Relaxed structures from a DFT study of B on Si's site next to interstitial C in Si (Fd-3m)

They can include metastable forms and reference structures, such as a clean host or a free molecule. Learned potentials proposed many of the starting structures, and made any amorphous part.

A periodic cell (BCSi255, charge +1), relaxed in DD-r2SCAN (8.5% exact exchange):
257
Lattice="-10.8755 10.8755 10.8755 10.8755 -10.8755 10.8755 10.8755 10.8755 -10.8755" pbc="T T T"
Si 10.875 10.872 -10.869
Si 9.513 9.514 -9.512
Si 8.156 10.874 -8.152
Si 14.947 6.8 -6.8
Si 6.797 9.516 -6.792
Si 12.226 9.512 -6.798
Si 8.154 8.154 -5.434
Si 13.588 8.157 -5.439
Si 5.449 10.878 -5.424
Si 10.874 10.874 -5.434
Si 4.08 4.084 -4.072
Si 6.794 6.793 -4.08
Si 12.229 6.798 -4.078
Si 4.08 9.52 -4.075
Si 9.517 9.515 -4.073
Si 6.815 12.234 -4.056
Si 4.079 14.959 -4.08
Si 13.586 5.406 -2.75
Si 2.715 5.441 -2.715
Si 8.153 5.437 -2.72
Si 5.438 8.156 -2.72
Si 10.874 8.16 -2.71
Si 2.719 10.88 -2.718
Si 8.186 10.875 -2.686
Si 5.44 13.598 -2.717
Si 4.078 1.36 -1.355
Si 14.947 1.357 -1.356
Si 6.794 4.076 -1.364
Si 12.229 4.078 -1.359
Si 17.678 4.062 -1.365
Si 14.978 6.74 -1.416
Si 4.08 6.799 -1.358
Si 9.512 6.799 -1.358
Si 1.361 9.522 -1.356
Si 6.798 9.517 -1.358
Si 4.077 12.24 -1.36
Si 20.385 1.354 -1.347
Si 1.364 4.084 -1.347
Si 13.588 8.068 -0.088
Si 5.438 0.001 0.003
Si 16.313 0 0
Si 2.722 2.719 0.007
Si 8.154 2.722 -0.002
Si 13.588 2.717 0
Si 19.031 2.712 0.009
Si 0.006 5.439 0.009
Si 5.438 5.436 0
Si 10.874 5.446 0.003
Si 16.321 5.413 -0.008
Si 2.718 8.157 0
Si 8.152 8.156 0
Si 0.001 10.882 0
Si 5.435 10.876 -0.001
Si 2.715 13.608 -0.011
Si 2.717 19.031 0.003
Si 4.079 -1.361 1.36
Si 9.513 -1.356 1.357
Si 14.955 -1.359 1.358
Si 1.366 1.352 1.363
Si 6.797 1.365 1.36
Si 12.226 1.359 1.356
Si 17.669 1.357 1.366
Si -1.34 4.059 1.36
Si 4.08 4.081 1.363
Si 9.517 4.083 1.359
Si 14.954 4.071 1.359
Si 1.362 6.8 1.366
Si 6.798 6.799 1.361
Si 12.243 6.805 1.366
Si -1.353 9.516 1.359
Si 4.077 9.515 1.358
Si 9.505 9.52 1.363
Si 1.359 12.243 1.356
Si 6.792 12.236 1.359
Si 4.074 14.957 1.357
Si 1.354 17.672 1.36
Si 5.437 -2.719 2.72
Si 10.875 -2.712 2.716
Si 16.314 -2.716 2.72
Si 2.722 -0.004 2.723
Si 8.156 0.005 2.718
Si 13.598 0.003 2.715
Si 0.011 2.707 2.725
Si 5.449 2.732 2.722
Si 10.874 2.722 2.718
Si 16.313 2.717 2.725
Si -2.688 5.406 2.727
Si 2.719 5.438 2.724
Si 13.596 5.435 2.716
Si 8.186 5.47 2.719
Si 0.001 8.157 2.725
Si 5.435 8.156 2.72
Si 10.939 8.247 2.713
Si -2.717 10.873 2.716
Si 2.715 10.871 2.715
Si 8.148 10.881 2.725
Si -0.004 13.596 2.718
Si 5.431 13.594 2.716
Si 2.714 16.314 2.718
Si -0.014 19.021 2.722
Si 9.51 -4.066 4.074
Si 14.954 -4.074 4.079
Si 6.794 -1.353 4.076
Si 12.242 -1.357 4.071
Si -1.361 1.359 4.083
Si 4.082 1.367 4.078
Si 9.515 1.364 4.078
Si 14.957 1.359 4.087
Si -4.079 4.078 4.084
Si 1.359 4.079 4.083
Si 6.815 4.1 4.078
Si 12.235 4.08 4.077
Si -1.36 6.798 4.084
Si 4.077 6.797 4.084
Si 9.565 6.848 4.073
Si 1.359 9.512 4.087
Si 6.792 9.516 4.079
Si -1.362 12.234 4.077
Si 4.075 12.228 4.071
Si 9.474 12.258 4.101
Si 1.355 14.955 4.078
Si 6.784 14.959 4.074
Si -1.382 17.654 4.078
Si 8.155 -2.711 5.431
Si 13.597 -2.712 5.438
Si 5.437 0.006 5.436
Si 10.887 0.006 5.426
Si -2.717 2.719 5.448
Si 2.72 2.72 5.441
Si 8.159 2.728 5.438
Si 13.595 2.722 5.439
Si 0 5.435 5.448
Si 5.44 5.44 5.441
Si 10.883 5.452 5.43
Si -2.728 8.16 5.439
Si 8.161 8.162 5.433
Si -0.004 10.874 5.439
Si 5.431 10.872 5.438
Si -2.734 13.586 5.43
Si 2.712 13.583 5.426
Si -0.01 16.311 5.438
Si 5.429 16.314 5.431
Si 10.856 -5.408 5.457
Si 2.715 8.145 5.451
Si 8.126 13.613 5.457
Si 12.24 6.848 6.748
Si -4.13 12.229 6.748
Si 9.508 -6.79 6.805
Si 6.803 -4.085 6.782
Si 12.239 -4.066 6.803
Si 4.078 -1.36 6.791
Si 9.535 -1.36 6.778
Si 1.36 1.358 6.799
Si 6.796 1.365 6.797
Si 12.235 1.364 6.798
Si -1.356 4.074 6.809
Si 4.079 4.077 6.802
Si 9.52 4.09 6.793
Si -4.08 6.799 6.801
Si 1.359 6.778 6.82
Si 6.801 6.8 6.795
Si -6.801 9.52 6.808
Si -1.365 9.515 6.796
Si 4.074 9.514 6.8
Si 9.51 9.514 6.803
Si 1.355 12.235 6.798
Si 6.784 12.23 6.803
Si -1.372 14.95 6.793
Si 4.078 14.934 6.778
Si 5.446 -2.727 8.132
Si 8.188 0.008 8.125
Si 13.594 5.47 8.127
Si -2.752 10.875 8.127
Si 10.856 -8.138 8.187
Si 8.152 -5.434 8.161
Si 10.882 -2.711 8.158
Si 2.721 -0.003 8.155
Si 0.007 2.711 8.172
Si 5.434 2.72 8.165
Si 10.875 2.729 8.154
Si -2.719 5.437 8.16
Si 2.719 5.408 8.19
Si 8.157 5.44 8.156
Si -5.438 8.157 8.161
Si -0.004 8.154 8.159
Si 5.438 8.156 8.156
Si 10.88 8.162 8.152
Si -8.163 10.881 8.165
Si 2.714 10.874 8.157
Si 8.153 10.879 8.16
Si -5.444 13.589 8.152
Si -0.01 13.594 8.154
Si 5.429 13.587 8.158
Si 9.531 -4.085 9.51
Si 1.368 -1.353 9.525
Si 6.854 -1.384 9.459
Si 4.072 1.35 9.524
Si 9.516 1.365 9.517
Si -4.074 4.076 9.519
Si 6.795 4.081 9.518
Si 12.235 4.101 9.498
Si -6.799 6.799 9.515
Si -1.358 6.793 9.519
Si 4.077 6.796 9.518
Si 9.518 6.799 9.512
Si -9.518 9.516 9.521
Si -4.081 9.517 9.515
Si 1.354 9.516 9.516
Si 6.795 9.514 9.518
Si -1.382 12.234 9.498
Si -1.31 1.354 9.567
Si 1.365 4.028 9.567
Si 5.526 0.005 10.787
Si 8.18 -2.727 10.867
Si -2.714 2.714 10.881
Si 8.148 2.72 10.879
Si -5.438 5.436 10.875
Si 0.005 5.433 10.881
Si 5.437 5.442 10.876
Si 10.872 5.44 10.873
Si -2.718 8.156 10.875
Si 2.717 8.159 10.875
Si 8.157 8.156 10.875
Si -0.014 10.878 10.864
Si 0.063 -0.006 10.967
Si 2.725 2.655 10.967
Si 4.313 -1.595 12
Si 6.854 -4.136 12.211
Si 6.788 1.351 12.241
Si -1.366 4.084 12.233
Si 4.074 4.089 12.239
Si 9.51 4.077 12.234
Si -4.08 6.799 12.233
Si 1.358 6.802 12.235
Si 6.795 6.796 12.236
Si 1.39 1.328 12.458
B 3.212 -0.494 13.101
Si 5.526 -2.807 13.6
Si 5.346 2.655 13.588
Si -2.723 5.441 13.598
Si 2.713 5.446 13.6
Si 8.123 5.408 13.594
Si -0.037 2.755 13.65
C 2.392 0.326 13.921
Si 4.072 -4.07 14.945
Si 6.788 -1.353 14.945
Si 1.39 -1.137 14.923
Si 3.855 1.328 14.922
Si 6.746 4.028 14.948
Si 1.336 4.12 14.977
Si 2.725 -2.628 16.249
Si 5.346 -0.006 16.25
Si 5.434 -5.429 16.314
Si 5.432 5.433 16.308
Si -0.037 0.055 16.35
Si 2.663 2.755 16.35
Si 1.336 1.382 17.715

A periodic cell (BCSi255, net moment 1 μB), relaxed in DD-r2SCAN (8.5% exact exchange):
257
Lattice="-10.8755 10.8755 10.8755 10.8755 -10.8755 10.8755 10.8755 10.8755 -10.8755" pbc="T T T"
Si 10.88 8.165 -8.157
Si 8.155 10.876 -8.156
Si 9.528 6.806 -6.793
Si 6.799 9.513 -6.796
Si 9.513 12.235 -6.795
Si 10.885 5.448 -5.427
Si 8.159 8.154 -5.433
Si 10.871 10.877 -5.431
Si 9.527 4.084 -4.072
Si 6.792 6.788 -4.082
Si 12.237 6.811 -4.06
Si 9.515 9.516 -4.067
Si 6.783 12.238 -4.088
Si 14.946 4.111 -4.045
Si 10.885 2.729 -2.708
Si 16.301 2.729 -2.705
Si 8.157 5.438 -2.719
Si 13.6 5.488 -2.668
Si 5.426 8.147 -2.732
Si 10.881 8.168 -2.695
Si 8.132 10.873 -2.73
Si 5.427 13.601 -2.728
Si 9.528 1.364 -1.35
Si 6.793 4.074 -1.368
Si 4.071 6.765 -1.391
Si 9.509 6.802 -1.355
Si 6.774 9.512 -1.371
Si 4.071 12.239 -1.368
Si 9.477 12.241 -1.375
Si 6.783 14.96 -1.365
Si 14.947 1.365 -1.347
Si 12.237 4.097 -1.345
Si 10.88 0 0.009
Si 16.306 0.001 0.009
Si 2.716 2.709 -0.009
Si 8.158 2.724 -0.002
Si 13.591 2.729 0.01
Si 0.009 5.428 -0.01
Si 5.426 5.425 -0.009
Si 10.881 5.462 0.011
Si 2.721 8.137 -0.019
Si 8.12 8.145 -0.011
Si 0.014 10.874 -0.006
Si 5.423 10.875 -0.006
Si 10.8 10.867 -0.017
Si 2.717 13.607 -0.012
Si 8.131 13.599 -0.004
Si 0.012 16.326 -0.007
Si 9.46 9.505 1.349
Si 4.078 -1.352 1.356
Si 9.513 -1.361 1.36
Si 14.953 -1.363 1.367
Si 20.388 -1.36 1.358
Si 1.358 1.353 1.355
Si 6.799 1.361 1.357
Si 12.234 1.364 1.366
Si 17.674 1.362 1.359
Si -1.348 4.07 1.356
Si 4.072 4.067 1.355
Si 9.515 4.089 1.36
Si 14.953 4.091 1.365
Si 1.365 6.787 1.353
Si 6.774 6.786 1.356
Si 12.234 6.834 1.379
Si -1.339 9.514 1.358
Si 4.07 9.507 1.351
Si 1.366 12.24 1.355
Si 6.774 12.238 1.357
Si -1.335 14.966 1.357
Si 4.071 14.963 1.356
Si 1.365 17.685 1.357
Si 5.431 -2.71 2.721
Si 2.717 0 2.719
Si 8.155 0 2.719
Si 13.593 0 2.719
Si 0.004 2.711 2.72
Si 5.431 2.71 2.718
Si 10.871 2.725 2.72
Si 16.315 2.726 2.717
Si -2.697 5.428 2.722
Si 2.718 5.428 2.718
Si 8.132 5.426 2.717
Si 13.592 5.455 2.721
Si 10.799 8.139 2.71
Si 0.014 8.15 2.718
Si 5.423 8.15 2.719
Si -2.69 10.876 2.719
Si 2.719 10.876 2.719
Si 8.123 10.876 2.719
Si 0.014 13.601 2.721
Si 5.423 13.601 2.72
Si -2.697 16.323 2.717
Si 2.718 16.323 2.72
Si 12.105 9.569 4.025
Si 4.072 -4.066 4.084
Si 1.358 -1.353 4.083
Si 6.799 -1.361 4.082
Si 12.234 -1.364 4.072
Si 4.078 1.352 4.083
Si 9.513 1.362 4.079
Si 14.953 1.363 4.071
Si -4.078 4.087 4.077
Si 1.365 4.066 4.082
Si 6.783 4.068 4.082
Si 12.232 4.089 4.075
Si -1.335 6.785 4.081
Si 4.071 6.788 4.083
Si 9.477 6.781 4.084
Si -4.016 9.498 4.097
Si 1.366 9.511 4.084
Si 6.774 9.514 4.081
Si -1.339 12.237 4.081
Si 4.07 12.244 4.088
Si 9.46 12.246 4.09
Si -4.044 14.966 4.081
Si 1.365 14.964 4.086
Si 6.774 14.965 4.083
Si 5.426 -5.424 5.448
Si 2.716 -2.709 5.448
Si 8.158 -2.723 5.441
Si 13.591 -2.728 5.428
Si 5.44 -0.002 5.445
Si 10.88 0 5.43
Si 16.306 -0.001 5.429
Si -2.723 2.722 5.439
Si 2.72 2.709 5.446
Si 8.152 2.719 5.441
Si 13.596 2.727 5.428
Si 0.012 5.425 5.445
Si 5.427 5.429 5.445
Si 10.87 5.447 5.433
Si 8.13 8.153 5.442
Si 0.014 10.877 5.445
Si 5.423 10.876 5.445
Si -2.697 13.597 5.441
Si 8.12 13.606 5.45
Si -2.676 8.141 5.453
Si 2.717 8.144 5.451
Si -5.368 10.851 5.459
Si 10.8 10.885 5.455
Si 2.721 13.615 5.458
Si 6.792 -4.074 6.807
Si 12.237 -4.096 6.784
Si 4.078 -1.354 6.81
Si 9.528 -1.363 6.789
Si 14.947 -1.365 6.786
Si 1.356 1.355 6.808
Si 6.797 1.358 6.806
Si 12.24 1.363 6.786
Si -1.359 4.075 6.802
Si 4.075 4.068 6.81
Si 9.516 4.083 6.795
Si 14.951 4.091 6.787
Si -4.072 6.8 6.795
Si 1.365 6.777 6.818
Si 6.782 6.792 6.804
Si 12.236 6.841 6.754
Si -1.335 9.514 6.81
Si 4.071 9.512 6.807
Si 9.477 9.511 6.814
Si -4.045 12.237 6.81
Si 1.365 12.242 6.808
Si 6.774 12.239 6.809
Si 13.6 -5.488 8.107
Si 10.885 -2.729 8.147
Si 8.179 0.002 8.148
Si 13.594 -0.001 8.147
Si 10.887 2.726 8.144
Si 13.589 5.468 8.127
Si -5.442 8.163 8.14
Si 10.87 8.162 8.147
Si -5.436 13.585 8.141
Si 8.157 -5.437 8.157
Si 5.439 -2.709 8.173
Si 2.717 0.002 8.174
Si -0.006 2.713 8.167
Si 5.434 2.713 8.174
Si -2.721 5.437 8.158
Si 2.714 5.407 8.187
Si 8.155 5.439 8.156
Si 0.012 8.15 8.17
Si 5.427 8.15 8.166
Si -2.697 10.873 8.167
Si 2.718 10.877 8.167
Si 8.132 10.878 8.169
Si 6.792 -6.788 9.521
Si 12.237 -6.811 9.498
Si 9.527 -4.084 9.511
Si 6.831 -1.361 9.505
Si 12.241 -1.367 9.506
Si 4.075 1.352 9.542
Si 9.541 1.362 9.504
Si 6.804 4.075 9.519
Si 12.24 4.098 9.496
Si -6.801 6.808 9.504
Si -1.359 6.793 9.519
Si 4.075 6.784 9.527
Si 9.517 6.8 9.512
Si -4.079 9.517 9.508
Si 1.365 9.513 9.529
Si 6.783 9.513 9.527
Si -6.798 12.23 9.504
Si 4.072 -4.001 9.594
Si 1.358 -1.341 9.553
Si 1.361 4.034 9.56
Si 8.158 -8.154 10.871
Si 5.439 -5.422 10.886
Si 8.178 -2.721 10.874
Si 5.507 0.025 10.856
Si 8.2 2.734 10.861
Si -5.448 5.447 10.869
Si -0.006 5.428 10.882
Si 5.434 5.421 10.882
Si 2.72 8.149 10.886
Si -8.155 8.167 10.868
Si -2.723 8.156 10.873
Si 8.153 8.153 10.875
Si -5.436 10.878 10.869
Si 10.871 10.875 10.87
Si 2.745 -2.59 11.004
Si 2.692 2.644 10.951
Si 6.831 -4.09 12.233
Si 6.859 1.378 12.217
Si -1.398 4.094 12.23
Si 4.075 4.053 12.243
Si -4.093 6.808 12.233
Si 1.356 6.787 12.24
Si 6.797 6.789 12.237
Si 1.229 1.305 12.289
Si 4.233 -1.231 12.364
Si 5.507 -2.739 13.62
B 2.082 -0.001 13.595
C 3.556 0 13.596
Si -0.076 2.736 13.604
Si 5.507 2.74 13.57
Si -2.744 5.449 13.597
Si 2.717 5.421 13.593
Si 5.44 8.15 13.597
Si -0.005 8.151 13.594
Si 4.234 1.232 14.826
Si 4.075 -4.053 14.947
Si 1.359 4.042 14.936
Si 4.078 6.785 14.949
Si -1.36 6.786 14.954
Si 2.692 -2.644 16.239
Si 2.746 2.591 16.186
Si 5.434 -5.421 16.307
Si 0.006 5.414 16.303
Si 5.439 5.422 16.304
Si 4.075 -1.352 17.647
Si 1.359 1.341 17.637
Si 4.072 4.002 17.596
Si -1.366 4.074 17.669
Si 2.717 -0.001 19.015
Si 0.006 2.708 19.009
Si 1.356 -1.355 20.382
Si -1.36 1.359 20.381

A periodic cell (BCSi255, charge -1), relaxed in DD-r2SCAN (8.5% exact exchange):
257
Lattice="-10.8755 10.8755 10.8755 10.8755 -10.8755 10.8755 10.8755 10.8755 -10.8755" pbc="T T T"
Si 10.884 8.169 -8.156
Si 8.155 10.876 -8.156
Si 9.534 6.811 -6.793
Si 6.799 9.512 -6.796
Si 9.514 12.235 -6.794
Si 10.888 5.452 -5.424
Si 8.16 8.155 -5.432
Si 10.871 10.878 -5.429
Si 9.53 4.085 -4.072
Si 6.793 6.786 -4.084
Si 12.239 6.815 -4.055
Si 9.516 9.517 -4.065
Si 6.78 12.238 -4.092
Si 14.946 4.115 -4.041
Si 10.888 2.733 -2.705
Si 16.302 2.73 -2.704
Si 8.159 5.438 -2.718
Si 13.606 5.496 -2.66
Si 5.427 8.146 -2.733
Si 10.884 8.173 -2.689
Si 8.128 10.876 -2.734
Si 5.426 13.604 -2.73
Si 6.793 4.072 -1.37
Si 4.071 6.761 -1.396
Si 9.51 6.803 -1.353
Si 6.773 9.512 -1.372
Si 4.071 12.24 -1.37
Si 9.473 12.237 -1.378
Si 6.782 14.96 -1.366
Si 9.534 1.364 -1.345
Si 14.947 1.366 -1.345
Si 12.239 4.102 -1.341
Si 10.884 0.001 0.012
Si 16.305 0.001 0.012
Si 2.718 2.706 -0.013
Si 8.16 2.724 -0.002
Si 13.594 2.733 0.013
Si 0.013 5.424 -0.014
Si 5.427 5.423 -0.01
Si 10.884 5.467 0.016
Si 2.722 8.134 -0.022
Si 8.12 8.147 -0.01
Si 0.014 10.873 -0.006
Si 5.423 10.876 -0.007
Si 10.791 10.873 -0.015
Si 2.716 13.608 -0.013
Si 8.131 13.6 -0.005
Si 0.011 16.326 -0.008
Si 4.07 9.506 1.35
Si 9.458 9.505 1.349
Si 4.078 -1.351 1.354
Si 14.953 -1.365 1.368
Si 1.361 1.351 1.354
Si 6.799 1.36 1.356
Si 12.237 1.366 1.369
Si 17.674 1.364 1.359
Si -1.341 4.065 1.355
Si 4.072 4.064 1.353
Si 9.516 4.091 1.36
Si 14.955 4.098 1.367
Si 1.366 6.786 1.352
Si 6.773 6.784 1.355
Si 12.234 6.846 1.38
Si -1.342 9.515 1.359
Si 1.366 12.241 1.354
Si 6.775 12.238 1.357
Si -1.335 14.965 1.356
Si 4.071 14.964 1.355
Si 1.365 17.686 1.355
Si 5.429 -2.707 2.72
Si 2.72 0 2.719
Si 8.155 0 2.719
Si 13.595 0 2.719
Si 0.009 2.707 2.718
Si 5.429 2.707 2.718
Si 10.871 2.727 2.721
Si 16.316 2.729 2.717
Si -2.688 5.424 2.718
Si 2.718 5.426 2.718
Si 8.128 5.422 2.719
Si 13.592 5.462 2.721
Si 5.423 8.149 2.719
Si 10.791 8.141 2.717
Si 0.014 8.15 2.716
Si -2.696 10.876 2.719
Si 2.72 10.876 2.719
Si 8.124 10.876 2.719
Si 0.014 13.601 2.722
Si 5.423 13.602 2.719
Si -2.688 16.327 2.72
Si 2.718 16.325 2.721
Si 12.097 9.58 4.015
Si 4.072 -4.064 4.085
Si 1.361 -1.351 4.085
Si 6.799 -1.36 4.083
Si 12.237 -1.366 4.07
Si 4.078 1.351 4.084
Si 9.514 1.362 4.079
Si 14.953 1.365 4.07
Si -4.077 4.091 4.077
Si 1.365 4.065 4.083
Si 6.78 4.065 4.082
Si 12.232 4.093 4.073
Si -1.335 6.786 4.082
Si 4.071 6.787 4.083
Si 9.473 6.779 4.081
Si -4.031 9.5 4.095
Si 1.366 9.51 4.085
Si 6.775 9.513 4.082
Si -1.342 12.236 4.079
Si 4.07 12.245 4.089
Si 9.458 12.246 4.089
Si -4.033 14.967 4.076
Si 1.366 14.965 4.087
Si 6.773 14.967 4.083
Si 5.427 -5.423 5.449
Si 8.16 -2.724 5.44
Si 13.594 -2.733 5.425
Si 5.441 -0.002 5.448
Si 10.884 -0.001 5.426
Si 16.305 -0.001 5.427
Si -2.724 2.724 5.438
Si 2.72 2.708 5.449
Si 8.152 2.719 5.443
Si 13.595 2.73 5.427
Si 0.011 5.425 5.446
Si 5.426 5.426 5.447
Si 10.869 5.451 5.432
Si -2.681 8.148 5.446
Si 8.131 8.151 5.444
Si 0.014 10.878 5.444
Si 5.423 10.876 5.446
Si -2.693 13.599 5.442
Si 8.12 13.604 5.448
Si 2.718 -2.706 5.452
Si 2.716 8.143 5.452
Si -5.374 10.869 5.458
Si 10.791 10.878 5.453
Si 2.722 13.617 5.46
Si 12.24 6.851 6.744
Si 6.793 -4.072 6.809
Si 12.239 -4.102 6.78
Si 4.079 -1.353 6.817
Si 9.534 -1.364 6.784
Si 14.947 -1.366 6.784
Si 1.357 1.354 6.812
Si 6.799 1.357 6.81
Si 12.241 1.364 6.784
Si -1.358 4.075 6.804
Si 4.076 4.064 6.815
Si 9.517 4.085 6.794
Si 14.951 4.095 6.783
Si -4.072 6.803 6.792
Si 1.366 6.774 6.821
Si 6.782 6.791 6.804
Si -1.335 9.513 6.809
Si 4.071 9.511 6.808
Si 9.473 9.514 6.816
Si -4.033 12.233 6.811
Si 1.366 12.243 6.809
Si 6.773 12.24 6.811
Si 13.606 -5.496 8.098
Si 10.888 -2.733 8.143
Si 8.188 -0.001 8.143
Si 13.594 -0.001 8.145
Si 10.887 2.727 8.145
Si 13.587 5.474 8.121
Si -5.444 8.168 8.133
Si 10.869 8.163 8.144
Si -5.431 13.582 8.136
Si 8.159 -5.438 8.156
Si 5.445 -2.706 8.178
Si 2.717 0.002 8.182
Si -0.006 2.713 8.17
Si 5.431 2.707 8.181
Si -2.722 5.439 8.156
Si 2.711 5.402 8.193
Si 8.153 5.437 8.158
Si 0.011 8.149 8.169
Si 5.426 8.148 8.169
Si -2.688 10.876 8.17
Si 2.718 10.877 8.169
Si 8.128 10.876 8.172
Si 6.793 -6.786 9.522
Si 12.239 -6.815 9.493
Si 9.53 -4.084 9.51
Si 6.842 -1.357 9.503
Si 12.241 -1.367 9.505
Si 9.541 1.363 9.505
Si 6.804 4.072 9.522
Si 12.242 4.102 9.493
Si -6.8 6.811 9.499
Si -1.358 6.791 9.52
Si 4.076 6.78 9.53
Si 9.517 6.801 9.51
Si -4.077 9.518 9.504
Si 1.365 9.512 9.53
Si 6.78 9.513 9.53
Si -6.796 12.228 9.497
Si 4.074 -3.99 9.605
Si 1.359 -1.339 9.565
Si 4.077 1.347 9.553
Si 1.365 4.024 9.57
Si 8.16 -8.155 10.87
Si 5.445 -5.417 10.889
Si 8.183 -2.723 10.871
Si 5.502 0.007 10.856
Si 8.194 2.727 10.868
Si -5.45 5.449 10.867
Si -0.006 5.425 10.882
Si 5.431 5.414 10.887
Si 2.72 8.146 10.887
Si -8.156 8.168 10.865
Si -2.724 8.157 10.871
Si 8.152 8.152 10.876
Si -5.435 10.878 10.866
Si 10.871 10.874 10.868
Si 2.76 -2.573 11.021
Si 2.691 2.63 10.965
Si 6.842 -4.092 12.238
Si 6.845 1.376 12.219
Si 4.077 4.042 12.248
Si -1.402 4.097 12.233
Si -4.096 6.811 12.232
Si 1.357 6.783 12.241
Si 6.799 6.785 12.237
Si -1.362 9.514 12.235
Si 9.514 9.516 12.233
Si 1.221 1.296 12.299
Si 4.231 -1.202 12.393
Si 5.502 -2.739 13.602
B 2.105 0 13.595
C 3.583 0 13.595
Si -0.084 2.734 13.597
Si 5.502 2.739 13.588
Si 2.717 5.413 13.593
Si -2.747 5.453 13.595
Si -0.004 8.149 13.593
Si 5.441 8.146 13.597
Si 4.231 1.202 14.797
Si 4.077 -4.042 14.942
Si 1.359 4.03 14.934
Si 4.079 6.778 14.947
Si -1.36 6.785 14.954
Si 2.691 -2.63 16.225
Si 2.76 2.573 16.168
Si 5.431 -5.414 16.302
Si 0.008 5.408 16.298
Si 5.445 5.417 16.301
Si 4.077 -1.347 17.636
Si 1.359 1.339 17.625
Si 4.074 3.99 17.584
Si -1.365 4.073 17.667
Si 2.717 -0.002 19.008
Si 0.008 2.703 19.003
Si 1.357 -1.354 20.377
Si -1.36 1.359 20.379
